Relaxed structures: amorphous Hf62La22Zr16 oxynitride with 45% N

A learned potential made each cell by melting and quenching, and DFT then relaxed it at 0 K.

A cell of the glass, with its volume free (Hf24La9N27O33Zr6), relaxed in r2SCAN+rVV10:
99
Lattice="11.2353 0 0 0 11.2353 0 0 0 11.2353" pbc="T T T"
N 7.82 4.135 0.003
N 9.819 6.999 0.145
N 4.09 10.674 0.129
O 4.385 3.08 0.193
Hf 3.262 1.289 0.31
N 10.147 11.149 0.622
N 0.795 8.965 0.735
Hf 8.073 11.168 1.17
La 0.843 6.578 1.265
La 10.903 2.64 1.466
La 8.116 6.281 1.545
La 6.286 2.853 1.634
O 4.089 8.148 1.628
Hf 0.855 10.772 1.682
N 1.717 1.604 1.964
Hf 4.513 10.183 1.995
O 6.547 10.011 2.058
O 4.428 1.14 2.195
O 10.407 4.85 2.196
O 7.807 1.283 2.696
O 2.277 5.983 2.976
O 2.641 10.405 2.993
N 6.218 7.054 3.121
O 7.603 4.508 3.184
Hf 4.041 6.838 3.244
O 8.714 8.685 3.188
O 10.955 10.611 3.3
Hf 2.905 1.505 3.64
O 11.085 7.315 3.593
N 10.126 2.496 3.77
Hf 6.847 8.906 3.79
Hf 9.568 4.448 3.927
O 4.689 4.965 3.985
O 4.977 9.95 4.117
Hf 10.407 9.032 4.25
Hf 8.52 1.53 4.609
Hf 6.607 5.658 4.598
N 2.212 3.135 4.766
O 4.835 1.771 4.92
N 3.438 7.736 4.931
Hf 2.797 9.704 4.977
O 7.492 10.701 4.982
O 1.875 0.515 5.13
O 8.578 6.058 5.243
La 1.269 6.388 5.229
Zr 0.326 2.356 5.375
O 0.938 8.951 5.52
Hf 5.532 0.04 5.624
N 10.867 4.39 5.612
O 6.64 7.686 5.639
N 8.111 3.306 5.688
Hf 3.806 4.079 5.67
O 9.822 0.78 5.895
O 9.637 9.231 6.211
O 5.776 4.853 6.294
N 3.995 10.284 6.626
Zr 9.281 4.77 6.765
O 2.912 5.419 6.81
Hf 8.325 7.744 6.816
Hf 6.41 2.89 6.918
N 6.749 0.866 7.085
Hf 8.49 10.936 7.131
O 10.288 6.778 7.191
La 4.582 7.774 7.15
O 4.332 2.906 7.261
O 0.517 2.305 7.422
La 2.575 0.993 7.5
Hf 0.338 8.877 7.576
N 7.411 9.293 7.841
N 2.024 7.793 8.07
N 0.878 10.638 8.394
N 7.883 6.512 8.48
O 9.571 4.197 8.669
O 9.055 0.611 8.849
N 6.624 3.24 8.885
Hf 0.291 3.54 9.015
Zr 2.397 5.947 9.007
O 2.353 3.684 9.095
N 10.242 8.666 9.247
Hf 4.327 3.319 9.382
Zr 10.051 6.489 9.401
N 3.889 1.289 9.458
N 4.636 5.513 9.51
La 5.748 11.194 9.497
N 5.136 8.604 9.587
Hf 6.768 5.224 9.716
Zr 7.256 8.309 9.675
Hf 10.878 0.382 9.815
N 0.528 5.464 9.77
Hf 8.329 2.578 10.018
La 2.401 9.412 10.11
N 10.615 2.362 10.336
O 2.615 6.974 10.779
O 1.47 0.335 10.922
Zr 4.681 7.197 10.972
N 6.659 6.785 11.068
O 8.016 9.537 11.103
N 7.233 1.249 11.166
Hf 10.077 8.984 11.218

A cell of the glass, with its volume free (Hf25La8N28O34Zr7), relaxed in r2SCAN+rVV10:
102
Lattice="11.27 0 0 0 11.27 0 0 0 11.27" pbc="T T T"
N 9.361 5.58 0.019
La 1.462 0.103 0.162
Hf 11.22 4.574 0.198
Hf 8.622 10.808 0.168
Zr 5.312 0.018 0.353
O 0.189 2.404 0.373
La 5.626 4.193 0.353
Hf 5.105 7.845 0.35
N 7.006 7.326 1.048
N 9.277 9.014 1.041
N 0.801 9.181 1.093
O 1.709 4.848 1.233
N 3.755 6.606 1.551
N 4.512 9.522 1.552
N 7.152 10.639 1.759
O 9.936 0.513 1.929
N 5.158 1.014 2.158
O 6.994 3.729 2.228
N 4.31 3.769 2.375
Hf 7.666 8.802 2.395
Hf 10.56 9.883 2.43
N 1.761 0.891 2.462
Hf 0.111 2.123 2.506
N 10.541 4.074 2.462
La 8.489 5.422 2.523
La 2.588 8.491 2.656
Zr 2.888 5.162 2.843
Hf 3.534 1.981 2.962
Hf 5.23 10.503 3.231
La 7.739 1.513 3.268
O 0.795 9.605 3.805
N 1.765 3.344 3.925
N 9.192 9.151 3.881
Hf 5.751 4.157 3.997
O 6.28 6.072 3.953
O 6.455 8.878 4.12
Hf 0.1 4.717 4.242
N 1.46 6.361 4.172
O 3.542 11.047 4.242
O 11.047 1.243 4.41
Hf 1.477 0.118 4.583
O 9.633 5.844 4.617
O 6.434 0.078 4.681
O 4.482 2.444 4.75
N 7.507 3.447 4.817
O 3.845 7.923 4.881
O 3.912 4.944 4.97
O 8.719 0.535 5.387
Hf 7.991 9.937 5.441
Hf 5.789 7.409 5.506
La 11.124 8.228 5.517
Zr 2.806 3.301 5.83
O 10.541 3.636 5.756
Hf 2.733 6.489 5.88
Hf 8.602 4.677 6.041
O 2.138 1.354 6.135
O 1.079 10.22 6.223
La 4.85 0.697 6.319
Hf 9.904 1.779 6.29
N 7.18 6.174 6.599
O 1.812 4.682 6.898
N 6.599 8.945 6.921
N 9.426 9.237 6.901
O 4.481 6.742 7.11
N 1.476 7.308 7.283
O 8.665 2.977 7.499
O 4.032 2.672 7.584
N 9.765 5.849 7.662
Hf 8.426 7.468 7.655
Hf 1.55 0.099 7.808
O 6.674 0.611 7.807
N 10.706 0.772 7.868
O 3.548 10.88 7.929
Hf 0.496 5.659 8.235
Zr 5.904 5.829 8.502
La 3.386 8.584 8.455
Hf 10.201 9.989 8.708
Zr 6.667 10.046 8.754
Zr 7.184 2.135 9.105
N 6.783 4.136 9.172
N 1.078 9.847 9.192
O 1.589 1.6 9.314
N 7.59 6.71 9.329
N 10.911 4.021 9.408
Hf 8.861 4.742 9.365
Zr 3.577 2.266 9.509
Hf 10.756 2.021 9.631
O 10.3 8.02 9.557
N 8.355 9.539 9.686
O 5.318 9.391 10.119
O 8.81 2.528 10.191
N 4.787 6.292 10.169
N 0.969 6.122 10.266
O 7.029 0.344 10.423
O 5.452 2.18 10.384
O 10.316 0.087 10.451
O 3.336 3.927 10.484
Hf 0.803 8.241 10.546
O 2.84 8.019 10.623
O 3.564 0.543 10.754
Hf 8.619 7.528 10.904
Hf 2.876 5.883 11.023

A cell of the glass, with its volume free (Hf24La9N27O33Zr6), relaxed in r2SCAN+rVV10:
99
Lattice="11.0822 0 0 0 11.0822 0 0 0 11.0822" pbc="T T T"
Hf 3.044 5.473 0.309
Hf 7.464 2.914 0.42
Hf 3.268 8.876 0.426
O 8.012 1.009 0.513
La 6.606 10.295 0.491
O 2.813 1.55 0.756
N 0.053 1.088 0.921
Hf 0.225 6.434 0.862
O 7.06 7.53 0.862
O 5.655 1.976 1.311
Zr 10.832 3.189 1.284
N 1.878 10.113 1.329
N 3.981 7.239 1.445
Hf 5.704 6.152 1.626
Hf 10.881 9.952 1.633
N 6.981 4.365 1.824
O 4.594 10.121 1.844
N 4.048 4.437 1.914
O 8.822 9.972 1.947
N 10.137 5.227 2.048
O 10.738 7.941 2.168
Hf 1.89 0.803 2.448
O 1.784 6.089 2.437
O 1.354 2.83 2.837
La 8.15 7.905 2.94
N 9.475 2.63 2.96
Hf 5.491 3.148 2.971
Zr 8.565 4.423 3.187
Hf 3.519 7.405 3.421
N 0.116 0.065 3.454
Hf 2.549 4.405 3.488
N 5.655 6.7 3.581
Hf 4.857 10.619 3.693
O 6.684 9.635 3.831
O 5.954 1.257 3.903
La 8.667 0.158 3.963
Zr 0.178 6.632 3.999
O 1.653 8.25 4.184
N 2.928 0.441 4.268
O 9.076 6.121 4.404
Hf 10.955 2.726 4.487
N 3.989 3.313 4.54
O 6.818 3.851 4.479
O 9.624 8.88 4.516
N 0.635 4.601 4.735
O 4.145 8.924 4.745
N 2.97 6.043 4.956
Zr 1.09 10.825 5.236
La 5.177 5.326 5.591
Hf 3.148 2.019 5.88
N 9.38 2.813 5.883
N 1.042 1.694 5.968
O 7.388 10.931 6.035
La 6.752 2.076 6.12
Hf 2.572 8.09 6.143
N 0.105 6.844 6.197
La 6.185 8.779 6.176
Hf 10.259 8.735 6.313
La 9.272 5.132 6.552
Hf 1.54 5.268 6.628
N 10.051 10.858 6.651
N 1.195 9.375 6.763
O 4.484 0.903 6.875
O 2.693 3.602 7.211
Hf 10.44 1.68 7.341
O 5.918 3.823 7.275
O 4.067 8.95 7.39
O 8.617 8.475 7.469
N 5.826 6.689 7.699
N 2.572 6.728 7.766
Hf 8.262 10.564 7.882
N 0.116 4.34 8.023
O 6.282 10.076 8.127
O 8.705 1.351 8.51
Zr 4.351 10.73 8.592
Hf 4.268 7.364 8.798
Hf 6.219 4.907 8.86
N 8.208 5.249 8.882
Zr 1.72 3.254 9.08
La 0.784 8.253 9.103
N 0.376 1.591 9.22
O 3.055 1.436 9.262
Hf 10.062 4.765 9.727
La 8.026 7.597 9.732
O 2.583 9.918 9.652
O 8.446 10.079 9.873
O 5.32 0.554 10.112
O 6.117 3.271 10.101
O 3.415 3.913 10.074
O 4.849 8.901 10.116
O 4.933 5.958 10.271
N 10.185 6.806 10.254
Hf 9.684 0.842 10.434
Hf 1.588 0.414 10.522
O 10.948 10.117 10.546
Hf 4.388 2.232 10.764
N 9.406 3.117 10.833
N 2.051 7.288 10.782
N 0.934 4.5 10.973

A cell of the glass, with its volume free (Hf24La9N27O33Zr6), relaxed in r2SCAN+rVV10:
99
Lattice="11.196 0 0 0 11.196 0 0 0 11.196" pbc="T T T"
La 5.741 5.673 0.297
O 0.61 4.647 0.474
O 2.139 7.48 0.492
N 0.291 9.664 0.461
Hf 3.783 2.404 0.945
Hf 1.63 11.107 0.931
O 10.979 1.341 0.957
O 5.778 3.399 1
Zr 2.41 5.438 1.229
Hf 3.835 8.588 1.157
O 9.435 4.04 1.392
N 10.16 6.873 1.425
N 7.813 1.473 1.509
N 8.47 9.555 1.562
Hf 6.803 10.799 1.576
Hf 8.277 7.493 1.677
O 4.977 0.902 1.829
O 4.154 6.621 1.819
Zr 0.674 8.227 1.967
N 3.17 3.84 2.304
O 2.441 1.21 2.393
Hf 9.618 2.136 2.363
N 2.415 9.686 2.363
O 7.07 6.003 2.45
N 5.235 9.489 2.529
Hf 10.789 5.18 2.647
N 1.339 6.285 2.944
La 6.175 2.657 3.228
Hf 3.816 10.977 3.284
N 11.096 3.338 3.535
O 9.921 0.54 3.557
Hf 9.21 9.882 3.568
Hf 1.874 2.742 3.709
O 10.887 8.743 3.661
O 8.034 8.081 3.79
N 7.273 10.855 3.98
O 8.361 2.659 4.158
O 9.631 5.721 4.174
La 3.951 5.915 4.211
Hf 6.091 9.177 4.334
O 4.374 1.532 4.411
Zr 7.483 6.051 4.547
O 5.944 4.565 4.66
O 2.694 4.159 4.939
O 5.969 7.273 5.127
N 4.309 10.062 5.191
Hf 8.335 0.984 5.387
La 0.449 7.243 5.409
N 1.593 1.746 5.49
Zr 9.925 3.929 5.467
O 9.431 10.429 5.742
N 3.069 7.177 6.143
O 1.262 9.339 6.108
Zr 4.611 0.729 6.297
N 8.161 4.98 6.353
N 9.741 2.148 6.512
N 0.325 4.793 6.488
N 6.598 1.265 6.582
Hf 2.125 3.316 6.648
Hf 3.133 9.147 6.732
O 9.655 7.637 6.796
La 0.521 0.286 6.887
La 6.228 3.733 6.943
N 3.971 4.284 7.543
Hf 9.186 9.436 7.487
N 3.331 1.618 7.712
Hf 3.693 6.294 7.886
N 4.892 10.461 8.065
O 8.758 0.238 8.219
La 8.206 6.46 8.253
N 7.379 9.079 8.338
O 2.052 10.356 8.345
Hf 6.783 0.005 8.549
Hf 9.309 2.296 8.463
Hf 0.318 5.083 8.481
O 3.594 8.25 8.621
N 5.747 6.47 8.702
N 1.427 3.401 8.789
O 1.933 6.225 8.849
O 10.527 9.575 8.888
O 7.396 2.528 9.128
Hf 3.457 3.201 9.23
Hf 5.544 8.449 9.164
Hf 3.504 0.217 9.328
O 10.748 1.287 9.408
N 9.962 3.973 9.523
O 10.496 6.612 9.517
La 1.215 8.436 9.659
N 4.789 1.861 10.17
Zr 0.495 2.683 10.569
N 6.848 11.123 10.639
N 2.275 1.597 10.818
La 9.588 10.728 10.786
Hf 6.677 2.015 10.936
O 3.596 4.451 10.874
O 7.992 6.396 11.013
O 3.14 10.091 10.969
Hf 9.8 5.431 11.058
O 5.45 8.167 11.13

A cell of the glass, with its volume free (Hf25La8N28O34Zr7), relaxed in r2SCAN+rVV10:
102
Lattice="11.1525 0 0 0 11.1525 0 0 0 11.1525" pbc="T T T"
Hf 4.043 3.534 0.066
O 8.239 4.125 0.098
N 9.027 10.858 0.058
Hf 0.992 1.226 0.201
N 2.925 1.721 0.291
N 9.137 7.926 0.357
N 5.558 4.962 0.532
Hf 7.344 6.005 0.466
O 6.152 7.843 0.539
O 0.81 4.73 0.619
Hf 0.006 6.679 0.623
La 7.343 1.527 0.657
O 0.736 10.419 0.713
Hf 10.135 3.567 0.836
Hf 10.097 9.563 1.391
O 3.906 10.368 1.355
N 6.76 10.386 1.647
Zr 2.109 9.03 1.735
N 0.399 2.352 1.825
N 3.536 7.418 1.813
N 3.594 3.793 2.126
O 10.087 5.385 2.143
Hf 5.153 8.858 2.092
O 8.91 2.759 2.326
N 0.232 8.096 2.252
Hf 1.639 4.008 2.448
O 7.329 5.768 2.538
O 5.9 2.317 2.62
Zr 5.504 4.507 2.633
La 3.528 1.219 3.131
N 9.555 10.209 3.212
O 1.568 10.768 3.417
Hf 8.866 4.472 3.529
Zr 7.561 10.384 3.459
La 10.707 1.158 3.631
N 1.417 5.629 3.639
N 6.558 8.596 3.744
Hf 10.985 6.906 3.796
N 3.642 8.998 3.797
Hf 3.199 6.805 3.875
O 1.737 2.703 4.094
N 4.989 5.884 4.201
O 7.007 4.049 4.316
O 5.74 0.144 4.465
Hf 6.535 2.115 4.569
N 9.105 6.34 4.628
O 8.333 1.144 4.747
Hf 6.965 6.631 4.7
N 9.92 3.638 5.116
Hf 2.132 9.729 5.096
O 4.62 2.585 5.152
N 0.811 8.105 5.157
Zr 5.232 9.314 5.253
O 3.101 0.359 5.646
Zr 0.886 3.46 5.748
O 2.788 5.984 5.955
O 6.341 7.914 6.211
N 0.016 1.523 6.31
O 3.542 8.555 6.259
La 4.577 4.696 6.388
Hf 9.202 2.091 6.46
Zr 9.319 5.475 6.576
N 7.263 5.608 6.619
La 10.161 9.447 6.632
Hf 4.672 1.088 6.693
O 6.619 1.997 6.793
Hf 1.331 7.032 6.879
O 0.453 5.14 6.971
N 5.51 10.397 7.079
O 2.141 2.953 7.275
N 1.478 9.908 7.281
N 10.169 7.287 7.387
O 8.96 0.204 7.514
Hf 1.639 0.839 7.585
O 9.201 3.626 7.761
Hf 3.776 9.471 8.038
Hf 6.484 7.027 8.099
N 3.68 0.718 8.412
Hf 7.065 10.868 8.35
O 5.256 5.417 8.455
O 2.189 7.687 8.558
O 4.927 8.094 8.864
N 7.72 9.009 8.859
La 7.189 3.824 9.016
O 10.355 9.472 9.114
La 0.814 4.157 9.211
Hf 9.358 7.524 9.317
N 0.813 0.456 9.372
O 7.904 1.466 9.403
Hf 9.788 0.556 9.529
N 7.746 6.236 9.522
Zr 1.17 9.374 9.57
O 10.626 6.01 9.931
O 2.938 4.625 10.01
O 3.176 9.815 9.998
O 6.085 10.767 10.163
Hf 4.161 0.42 10.445
N 10.552 2.401 10.374
O 5.409 2.224 10.479
La 3.729 6.862 10.496
Hf 7.442 9.342 11.007
N 1.465 7.912 11.106

A cell of the glass, with its volume free (Hf24La9N27O33Zr6), relaxed in r2SCAN+rVV10:
99
Lattice="11.1947 0 0 0 11.1947 0 0 0 11.1947" pbc="T T T"
O 7.288 3.433 0.218
Hf 0.634 3.742 0.248
O 3.455 7.82 0.163
O 4.825 4.515 0.626
N 3.436 0.433 0.91
N 7.636 5.97 0.906
Hf 4.068 9.641 0.859
La 10.081 6.404 0.96
N 6.133 9.922 1.011
Zr 2.124 6.724 1.112
Hf 7.292 8.051 1.05
La 5.957 1.574 1.21
N 9.871 3.724 1.247
O 0.608 8.088 1.183
O 8.551 1.201 1.309
O 0.04 10.817 1.586
O 0.898 5.183 1.904
N 0.811 2.354 1.986
Hf 8.086 4.311 2.009
N 9.112 8.419 2.072
Hf 10.231 1.251 2.406
Hf 2.445 1.285 2.47
O 3.536 6.11 2.486
Hf 4.688 4.375 2.693
O 6.526 3.416 2.902
N 6.46 7.767 2.938
Zr 11.045 9.219 2.919
O 3.807 2.634 2.972
N 4.183 9.381 2.998
Hf 6.105 9.961 3.132
O 6.285 0.719 3.377
Hf 0.242 3.925 3.417
O 8.837 5.7 3.519
N 1.589 8.296 3.794
Zr 4.667 7.182 3.857
N 9.781 2.8 4.042
Hf 8.22 7.694 4.006
N 10.436 11.164 4.106
O 2.279 0.289 4.184
N 5.144 5.325 4.507
N 10.157 8.311 4.771
Zr 2.98 9.684 4.771
La 7.44 2.043 4.918
N 1.37 2.941 4.861
N 0.214 5.497 4.929
N 7.444 9.602 4.956
Hf 0.761 7.52 5.434
Hf 10.972 1.714 5.542
Hf 9.361 5.367 5.51
Hf 9.385 10.125 5.54
O 4.607 8.247 5.59
O 4.473 10.902 5.761
O 7.896 6.743 5.866
La 3.442 1.848 5.961
O 9.12 0.91 6.349
O 8.129 4.02 6.278
Hf 1.23 4.389 6.383
Hf 5.937 9.757 6.427
O 5.745 2.6 6.471
N 1.944 8.955 6.456
La 5.831 5.036 6.768
O 0.98 0.763 6.962
O 3.124 3.968 7.002
N 10.953 3.173 7.168
O 1.552 6.241 7.368
O 10.032 5.963 7.501
N 9.977 9.781 7.522
Hf 0.826 10.014 7.722
N 6.731 11.096 7.815
O 5.939 8.594 8.05
Zr 9.158 3.964 8.233
Hf 8.748 0.231 8.363
O 3.916 1.613 8.414
Hf 6.028 1.857 8.448
La 8.28 7.643 8.392
N 8.093 2.293 8.797
La 3.577 7.971 8.78
Hf 0.428 1.81 8.922
O 7.674 5.384 8.857
O 4.789 6.041 9.022
Hf 0.357 6.518 8.997
O 1.045 8.371 9.1
O 5.644 3.677 9.211
La 3.39 4.127 9.366
N 1.365 11.063 9.429
Hf 6.231 9.979 9.736
N 10.431 3.643 9.845
O 8.321 9.868 9.769
N 10.078 0.837 9.877
N 4.169 9.945 9.92
Hf 3.115 0.597 10.009
O 9.955 7.313 10.033
O 5.961 0.826 10.232
N 1.838 2.511 10.257
O 6.632 7.747 10.349
Zr 6.33 5.315 10.475
N 1.432 5.632 10.552
La 10.73 9.822 10.691
Hf 8.979 2.408 10.816
